Relaxed structures: P63/mmc C(0001) on F-43m CdTe(110)

17 cells of C(0001) on 3 of CdTe(110), with [5-4-10] along [001]; the film is strained by +2.6% and −0.9% in the plane and +0.3% along its normal. The learned potential PET-MAD placed the film on the substrate, for up to three pairs of terminations. DFT then relaxed up to 6 Å on each side of the interface, with the rest of the substrate held and the rest of the film rigid, and the same atoms of each slab alone.

The strained slab of P63/mmc C(0001) alone (C136), relaxed in r2SCAN+rVV10:
136
Lattice="0 6.5269 0 -13.8457 0 0 0 0 24" pbc="T T F"
C -13.571 0.159 6.954
C -3.52 0.289 6.952
C -11.127 0.541 6.952
C -1.078 0.669 6.954
C -8.68 0.929 6.953
C -12.478 1.054 6.954
C -6.241 1.31 6.954
C -10.033 1.438 6.955
C -3.796 1.697 6.953
C -7.59 1.825 6.955
C -1.351 2.078 6.953
C -5.148 2.207 6.954
C -12.753 2.462 6.953
C -2.704 2.59 6.954
C -10.31 2.847 6.951
C -0.258 2.974 6.954
C -7.869 3.231 6.953
C -11.662 3.358 6.955
C -5.423 3.614 6.954
C -9.221 3.744 6.954
C -2.983 3.998 6.955
C -6.774 4.127 6.953
C -0.537 4.381 6.954
C -4.335 4.509 6.954
C -11.94 4.765 6.954
C -1.889 4.893 6.953
C -9.498 5.151 6.952
C -13.291 5.278 6.954
C -7.053 5.534 6.951
C -10.85 5.661 6.956
C -4.613 5.916 6.954
C -8.404 6.048 6.955
C -2.17 6.3 6.954
C -5.963 6.43 6.952
C -13.591 0.067 10.345
C -7.351 0.324 10.345
C -11.146 0.453 10.345
C -4.911 0.707 10.344
C -8.703 0.837 10.344
C -2.465 1.092 10.344
C -6.261 1.221 10.345
C -0.025 1.475 10.345
C -3.818 1.603 10.345
C -11.423 1.859 10.343
C -1.376 1.988 10.345
C -8.984 2.244 10.345
C -12.775 2.373 10.344
C -6.538 2.626 10.346
C -10.335 2.757 10.344
C -4.094 3.012 10.344
C -7.888 3.14 10.344
C -1.651 3.394 10.346
C -5.448 3.524 10.345
C -13.053 3.781 10.344
C -3.002 3.909 10.345
C -10.608 4.163 10.345
C -0.559 4.291 10.344
C -8.166 4.547 10.343
C -11.96 4.676 10.345
C -5.725 4.931 10.343
C -9.517 5.06 10.345
C -3.281 5.317 10.344
C -7.076 5.444 10.345
C -0.836 5.698 10.346
C -4.634 5.827 10.344
C -12.238 6.083 10.344
C -2.186 6.213 10.343
C -9.794 6.467 10.345
C -13.56 0.141 13.739
C -3.511 0.271 13.738
C -11.117 0.525 13.739
C -1.067 0.655 13.738
C -8.674 0.909 13.739
C -12.47 1.039 13.738
C -6.23 1.293 13.739
C -10.026 1.423 13.738
C -3.787 1.677 13.739
C -7.583 1.807 13.738
C -1.343 2.061 13.739
C -5.14 2.191 13.738
C -12.746 2.445 13.739
C -2.696 2.575 13.738
C -10.302 2.829 13.739
C -0.253 2.959 13.738
C -7.859 3.212 13.739
C -11.655 3.343 13.738
C -5.416 3.596 13.739
C -9.212 3.727 13.738
C -2.972 3.98 13.739
C -6.769 4.111 13.738
C -0.529 4.364 13.739
C -4.325 4.494 13.738
C -11.931 4.748 13.739
C -1.882 4.878 13.738
C -9.488 5.132 13.739
C -13.284 5.262 13.738
C -7.045 5.516 13.739
C -10.841 5.646 13.738
C -4.601 5.9 13.739
C -8.397 6.03 13.738
C -2.158 6.284 13.739
C -5.954 6.414 13.738
C -13.63 0.12 17.255
C -7.391 0.375 17.255
C -11.187 0.504 17.255
C -4.948 0.759 17.255
C -8.743 0.888 17.255
C -2.504 1.143 17.255
C -6.3 1.272 17.255
C -0.061 1.527 17.255
C -3.857 1.656 17.255
C -11.463 1.911 17.255
C -1.413 2.04 17.255
C -9.02 2.295 17.255
C -12.816 2.424 17.255
C -6.577 2.679 17.255
C -10.372 2.808 17.255
C -4.133 3.062 17.255
C -7.929 3.192 17.255
C -1.69 3.446 17.255
C -5.486 3.576 17.255
C -13.092 3.83 17.255
C -3.042 3.96 17.255
C -10.649 4.214 17.255
C -0.599 4.344 17.255
C -8.205 4.598 17.255
C -12.001 4.728 17.255
C -5.762 4.982 17.255
C -9.558 5.112 17.255
C -3.319 5.366 17.255
C -7.115 5.496 17.255
C -0.875 5.75 17.255
C -4.671 5.88 17.255
C -12.278 6.134 17.255
C -2.228 6.263 17.255
C -9.834 6.518 17.255
